Relaxed structures: Pm-3m LuMg(110) on Pnma NiSi(001)

7 cells of LuMg(110) on 8 of NiSi(001), with [2-21] along [1-30]; the film is strained by +0.8% and −0.9% in the plane and +0.4% along its normal. The learned potential PET-MAD placed the film on the substrate, for up to three pairs of terminations. DFT then relaxed up to 6 Å on each side of the interface, with the rest of the substrate held and the rest of the film rigid, and the same atoms of each slab alone.

The interface (35 Lu, 35 Mg, 80 Ni and 80 Si atoms), relaxed in r2SCAN+rVV10:
230
Lattice="-9.9855 -5.109 0 6.657 -10.218 0 0 0 38.4" pbc="T T F"
Si -4.159 -9.282 6.758
Si -0.831 -9.282 6.758
Si 2.498 -9.282 6.758
Si 5.826 -9.282 6.758
Si -7.488 -4.173 6.758
Si -4.159 -4.173 6.758
Si -0.831 -4.173 6.758
Si 2.498 -4.173 6.758
Ni -2.497 -12.905 7.175
Ni 0.832 -12.905 7.175
Ni -5.825 -7.796 7.175
Ni -2.497 -7.796 7.175
Ni 0.832 -7.796 7.175
Ni 4.16 -7.796 7.175
Ni -2.497 -2.687 7.175
Ni 0.832 -2.687 7.175
Ni -5.824 -10.305 7.837
Ni -2.496 -10.305 7.837
Ni 0.833 -10.305 7.837
Ni 4.161 -10.305 7.837
Ni -9.153 -5.196 7.837
Ni -5.824 -5.196 7.837
Ni -2.496 -5.196 7.837
Ni 0.833 -5.196 7.837
Si -4.161 -11.864 8.312
Si -0.832 -11.864 8.312
Si 2.496 -11.864 8.312
Si -7.489 -6.755 8.312
Si -4.161 -6.755 8.312
Si -0.832 -6.755 8.312
Si 2.496 -6.755 8.312
Si -0.832 -1.646 8.312
Si -2.496 -13.715 9.329
Si -5.825 -8.606 9.329
Si -2.496 -8.606 9.329
Si 0.832 -8.606 9.329
Si 4.161 -8.606 9.329
Si -5.825 -3.497 9.329
Si -2.496 -3.497 9.329
Si 0.832 -3.497 9.329
Ni -4.161 -10.194 9.884
Ni -0.832 -10.194 9.884
Ni 2.496 -10.194 9.884
Ni 5.825 -10.194 9.884
Ni -7.489 -5.085 9.884
Ni -4.161 -5.085 9.884
Ni -0.832 -5.085 9.884
Ni 2.496 -5.085 9.884
Ni -4.161 -12.728 10.545
Ni -0.832 -12.728 10.545
Ni -7.489 -7.619 10.545
Ni -4.161 -7.619 10.545
Ni -0.832 -7.619 10.545
Ni 2.496 -7.619 10.545
Ni -4.161 -2.51 10.545
Ni -0.832 -2.51 10.545
Si -5.824 -11.134 11.142
Si -2.496 -11.134 11.142
Si 0.833 -11.134 11.142
Si 4.161 -11.134 11.142
Si -9.153 -6.025 11.142
Si -5.824 -6.025 11.142
Si -2.496 -6.025 11.142
Si 0.833 -6.025 11.142
Si -4.161 -9.304 12.056
Si -0.832 -9.304 12.056
Si 2.496 -9.304 12.056
Si 5.825 -9.304 12.056
Si -7.489 -4.195 12.056
Si -4.161 -4.195 12.056
Si -0.832 -4.195 12.056
Si 2.496 -4.195 12.056
Ni -2.496 -12.813 12.645
Ni 0.832 -12.813 12.645
Ni -5.825 -7.705 12.645
Ni -2.496 -7.705 12.645
Ni 0.832 -7.705 12.645
Ni 4.161 -7.705 12.645
Ni -2.496 -2.595 12.645
Ni 0.832 -2.595 12.645
Ni -5.825 -10.259 13.327
Ni -2.496 -10.259 13.327
Ni 0.832 -10.259 13.327
Ni 4.161 -10.259 13.327
Ni -5.825 -5.15 13.327
Ni -2.496 -5.15 13.327
Ni 0.832 -5.15 13.327
Ni -9.153 -5.15 13.327
Si -4.161 -11.858 13.916
Si -0.832 -11.858 13.916
Si 2.496 -11.858 13.916
Si -7.489 -6.749 13.916
Si -4.161 -6.749 13.916
Si -0.832 -6.749 13.916
Si 2.496 -6.749 13.916
Si -0.832 -1.64 13.916
Si -2.496 -13.678 14.849
Si -5.826 -8.583 14.839
Si 0.845 -8.583 14.844
Si 4.151 -8.577 14.836
Si -5.849 -3.484 14.847
Si -2.517 -3.479 14.836
Si 0.83 -3.475 14.842
Si -2.511 -8.59 14.867
Ni -0.827 -10.185 15.427
Ni 2.483 -10.187 15.446
Ni 5.826 -10.158 15.386
Ni -4.159 -5.099 15.45
Ni -0.844 -5.074 15.407
Ni 2.499 -5.071 15.428
Ni -4.183 -10.185 15.464
Ni -7.514 -5.068 15.462
Ni -0.839 -12.754 16.139
Ni -4.189 -12.675 16.105
Ni -7.486 -7.617 16.075
Ni -4.192 -7.642 16.134
Ni -0.806 -7.632 16.098
Ni 2.519 -7.639 16.119
Ni -4.191 -2.552 16.083
Ni -0.851 -2.503 16.067
Si 0.83 -11.181 16.721
Si 4.161 -11.152 16.665
Si -2.492 -11.117 16.739
Si -2.47 -6.097 16.718
Si 0.832 -6.056 16.689
Si -9.185 -6.027 16.701
Si -5.863 -6.036 16.731
Si -5.863 -11.131 16.78
Si -0.785 -9.262 17.625
Si 5.774 -9.21 17.56
Si -4.128 -4.299 17.639
Si 2.446 -4.184 17.619
Si -0.851 -4.099 17.589
Si -4.19 -9.26 17.728
Si 2.561 -9.347 17.688
Si -7.59 -4.158 17.769
Ni 0.962 -7.73 18.241
Ni -2.66 -2.647 18.151
Ni 0.897 -2.597 18.188
Ni -2.563 -12.794 18.269
Ni 0.997 -12.836 18.302
Ni -5.954 -7.683 18.285
Ni -2.434 -7.71 18.323
Ni 3.974 -7.656 18.421
Ni 0.815 -10.306 18.84
Ni 4.349 -10.305 18.827
Ni 0.705 -5.095 18.819
Ni -5.952 -10.237 18.903
Ni -2.407 -10.217 18.884
Ni -9.454 -5.233 18.874
Ni -2.281 -5.221 18.88
Ni -5.855 -5.132 18.857
Si -0.802 -11.824 19.332
Si -4.151 -6.545 19.297
Si -4.201 -11.559 19.371
Si -7.608 -6.411 19.43
Si -0.955 -1.86 19.352
Si 2.611 -11.573 19.459
Si -0.61 -6.7 19.581
Si 2.257 -6.474 19.677
Mg 5.782 -8.916 20.467
Mg -0.635 -9.126 20.62
Mg -4.341 -9.034 20.585
Lu -3.944 -3.891 20.585
Lu 2.349 -3.783 20.671
Lu 2.564 -9.133 20.752
Lu -7.591 -3.977 20.84
Mg -0.798 -4.124 20.876
Mg 0.852 -11.752 21.429
Mg -5.749 -6.303 21.384
Lu -2.476 -11.439 21.507
Lu -2.521 -6.81 21.47
Mg 0.383 -1.205 21.471
Lu 4.144 -6.485 21.592
Lu 0.756 -6.531 22.36
Mg 3.844 -11.652 23.528
Lu -3.755 -14.389 23.773
Mg -1.742 -8.771 23.818
Mg -7.629 -5.926 23.83
Lu -5.16 -3.81 23.85
Mg -2.247 -5.11 23.918
Mg 2.861 -4.458 23.877
Mg -1.223 -12.506 24.028
Lu 0.986 -10.18 24.023
Mg 3.251 -8.115 23.991
Lu -4.688 -7.434 24.012
Lu 0.042 -3.03 23.964
Lu -4.151 -10.91 24.2
Mg -3.996 -12.827 26.54
Mg 1.234 -12.097 26.54
Lu -1.618 -10.637 26.54
Lu 3.612 -9.907 26.54
Mg -4.471 -9.177 26.54
Mg 0.759 -8.447 26.54
Lu -7.325 -7.718 26.54
Lu -2.094 -6.988 26.54
Lu 3.136 -6.258 26.54
Mg -4.947 -5.528 26.54
Mg 0.284 -4.798 26.54
Lu -7.8 -4.068 26.54
Lu -2.57 -3.339 26.54
Mg -0.192 -1.149 26.54
Mg -1.383 -12.463 29.074
Mg -7.089 -9.544 29.074
Mg -1.859 -8.814 29.074
Mg 3.372 -8.084 29.074
Mg -7.565 -5.895 29.074
Mg -2.334 -5.165 29.074
Mg -2.81 -1.516 29.074
Lu -3.763 -14.653 29.209
Lu -4.239 -11.004 29.209
Lu 0.992 -10.274 29.209
Lu -4.714 -7.354 29.209
Lu 0.516 -6.625 29.209
Lu -5.19 -3.705 29.209
Lu 0.041 -2.975 29.209
Lu -1.627 -10.639 31.595
Lu 3.603 -9.909 31.595
Lu -7.333 -7.72 31.595
Lu -2.103 -6.99 31.595
Lu 3.128 -6.26 31.595
Lu -7.809 -4.07 31.595
Lu -2.578 -3.341 31.595
Mg -4.007 -12.829 31.828
Mg 1.223 -12.099 31.828
Mg -4.483 -9.18 31.828
Mg 0.748 -8.45 31.828
Mg -4.958 -5.53 31.828
Mg 0.272 -4.801 31.828
Mg -0.203 -1.151 31.828

The strained slab of Pm-3m LuMg(110) alone (35 Lu and 35 Mg atoms), relaxed in r2SCAN+rVV10:
70
Lattice="-9.9855 -5.109 0 6.657 -10.218 0 0 0 24" pbc="T T F"
Mg -4.318 -12.843 6.55
Mg 0.912 -12.113 6.55
Mg -4.794 -9.194 6.55
Mg 0.437 -8.464 6.55
Mg -5.269 -5.545 6.55
Mg -0.039 -4.815 6.55
Mg -0.514 -1.166 6.55
Lu -1.465 -14.303 6.903
Lu -1.941 -10.654 6.903
Lu 3.29 -9.924 6.903
Lu -7.647 -7.734 6.903
Lu -2.416 -7.005 6.903
Lu 2.814 -6.275 6.903
Lu -2.892 -3.355 6.903
Lu -4.554 -11.019 9.235
Lu 0.676 -10.289 9.235
Lu 5.907 -9.559 9.235
Lu -5.03 -7.37 9.235
Lu 0.201 -6.64 9.235
Lu -5.505 -3.72 9.235
Lu -0.275 -2.99 9.235
Mg -1.701 -12.478 9.45
Mg 3.529 -11.748 9.45
Mg -2.177 -8.829 9.449
Mg 3.054 -8.099 9.45
Mg -7.883 -5.91 9.449
Mg -2.652 -5.18 9.449
Mg 2.578 -4.45 9.449
Lu -1.459 -14.302 12
Mg -4.312 -12.842 12
Mg 0.919 -12.113 12
Lu -1.934 -10.653 12
Lu 3.296 -9.923 12
Mg -4.787 -9.193 12
Mg 0.443 -8.463 12
Lu -7.64 -7.734 12
Lu -2.41 -7.004 12
Lu 2.821 -6.274 12
Mg -5.263 -5.544 12
Mg -0.032 -4.814 12
Lu -2.885 -3.354 12
Mg -0.508 -1.165 12
Mg -1.699 -12.479 14.534
Mg 3.532 -11.749 14.534
Mg -2.174 -8.83 14.534
Mg 3.056 -8.1 14.534
Mg -7.88 -5.911 14.534
Mg -2.65 -5.181 14.534
Mg 2.581 -4.451 14.534
Lu -4.554 -11.02 14.669
Lu 0.676 -10.29 14.669
Lu 5.907 -9.56 14.669
Lu -5.03 -7.37 14.669
Lu 0.201 -6.64 14.669
Lu -5.505 -3.721 14.669
Lu -0.275 -2.991 14.669
Lu -1.467 -14.304 17.055
Lu -1.943 -10.655 17.055
Lu 3.288 -9.925 17.055
Lu -7.649 -7.736 17.055
Lu -2.418 -7.006 17.055
Lu 2.812 -6.276 17.055
Lu -2.894 -3.357 17.055
Mg -4.323 -12.845 17.288
Mg 0.908 -12.115 17.288
Mg -4.798 -9.195 17.288
Mg 0.432 -8.466 17.288
Mg -5.274 -5.546 17.288
Mg -0.043 -4.816 17.288
Mg -0.519 -1.167 17.288
